Relaxed surfaces of InN3K2Hf2O2 (R-3m)

Miller indices refer to the conventional cell with roughly a = 3.3 Å, c = 45.7 Å. A slab's termination, or an adsorbate's site, needn't be the most stable one. Unless it was free, the lattice is the bulk crystal's, which may come from another functional.

A (0001) slab (4 Hf, 2 In, 4 K, 6 N and 4 O atoms), relaxed in r2SCAN with the first 10 atoms held:
20
Lattice="3.2723 0 0 0 5.6678 0 0 0 30.7391" pbc="T T F"
O 0 0 12
O 1.636 2.834 12
K 0 1.889 13.921
K 1.636 4.723 13.921
N 1.636 0.945 16.066
N 0 3.779 16.066
Hf 0 0 17.023
Hf 1.636 2.834 17.023
N 0 1.889 18.44
N 1.636 4.723 18.44
K 0 0.042 8.053
O 0 1.866 9.729
O 1.636 4.746 9.688
In 0 3.755 10.803
In 1.636 0.961 10.874
Hf 1.636 0.934 19.82
Hf 0 3.799 19.908
N 0 0.027 20.777
N 1.636 2.809 20.827
K 0 1.823 22.717

A (1 0 -1 10) slab (10 Hf, 5 In, 10 K, 15 N and 10 O atoms), relaxed in r2SCAN:
50
Lattice="3.2723 0 0 0 17.8784 0 0 0 25.8829" pbc="T T F"
K 1.636 2.065 7.649
K 1.636 12.66 7.733
N 0 4.473 7.901
O 0 14.876 7.887
Hf 1.636 5.646 8.197
In 1.636 16.243 8.183
O 0 17.73 8.221
N 0 7.491 8.309
Hf 1.636 9.001 8.472
N 0 10.396 8.505
N 1.636 5.852 10.285
O 1.636 16.387 10.348
In 0 0.006 10.475
K 0 3.486 10.465
Hf 0 7.128 10.55
N 1.636 8.931 10.546
K 0 14.24 10.49
Hf 0 10.701 10.578
O 1.636 1.433 10.676
N 1.636 11.966 10.88
N 0 7.435 12.63
O 0 0.044 12.726
In 1.636 1.497 12.941
Hf 1.636 8.737 12.895
N 0 10.437 12.941
K 1.636 15.829 12.914
K 1.636 5.044 12.969
Hf 1.636 12.136 12.988
O 0 2.951 13.156
N 0 13.438 13.253
N 1.636 8.907 15.003
O 1.636 1.562 15.207
Hf 0 10.172 15.305
N 1.636 11.942 15.337
Hf 0 13.745 15.333
In 0 2.989 15.407
K 0 6.633 15.393
K 0 17.387 15.418
O 1.636 4.487 15.535
N 1.636 15.021 15.598
N 0 10.478 17.378
Hf 1.636 11.872 17.411
N 0 13.383 17.574
O 0 3.143 17.662
In 1.636 4.63 17.7
Hf 1.636 15.227 17.686
O 0 5.997 17.996
N 0 16.4 17.982
K 1.636 8.213 18.15
K 1.636 0.929 18.234

A (0001) slab (2 Hf, 1 In, 2 K, 3 N and 2 O atoms), relaxed in r2SCAN with the first 3 atoms held:
10
Lattice="3.2723 0 0 -1.6362 2.8339 0 0 0 28.5946" pbc="T T F"
O 0 0 12
K 0 1.889 13.921
N 1.636 0.945 16.066
K 0 0 7.874
O 0 1.889 9.68
In 1.636 0.945 10.889
Hf 0 0 17.072
N 0 1.889 18.38
Hf 1.636 0.945 19.926
N 0 0 20.69

A (10-17) slab (8 Hf, 4 In, 8 K, 12 N and 8 O atoms), relaxed in r2SCAN with the first 15 atoms held:
40
Lattice="3.2723 0 0 -1.6362 16.5568 0 0 0 25.8536" pbc="T T F"
O 0 0.299 11.192
K 1.636 2.438 11.291
N 0 4.781 11.3
Hf 1.636 6.036 11.784
N 0 7.713 12.084
Hf 1.636 9.389 12.384
N 0 10.644 12.868
K 1.636 12.987 12.877
O 0 15.126 12.976
In 0 0 13.383
O 1.636 1.431 13.79
K 0 3.57 13.889
N 1.636 5.913 13.899
Hf 0 7.168 14.382
N 1.636 8.844 14.682
O 0 13.261 7.614
K 0 1.438 8.133
In 1.636 14.401 8.12
O 0 15.915 8.544
N 1.636 3.761 8.791
Hf 0 4.861 9.226
N 1.636 6.699 9.63
K 0 11.804 9.693
Hf 0 8.14 9.994
N 1.636 9.463 10.332
O 1.636 14.038 10.362
In 0 15.47 10.669
Hf 0 10.628 14.924
N 1.636 11.852 15.418
K 0 14.261 15.499
In 1.636 1.326 15.948
O 1.636 16.391 15.893
O 0 2.635 16.438
N 0 7.133 16.495
Hf 1.636 8.478 16.734
K 1.636 4.802 16.81
N 0 9.966 17.146
Hf 1.636 11.707 17.481
N 0 12.867 17.98
K 1.636 14.922 18.467
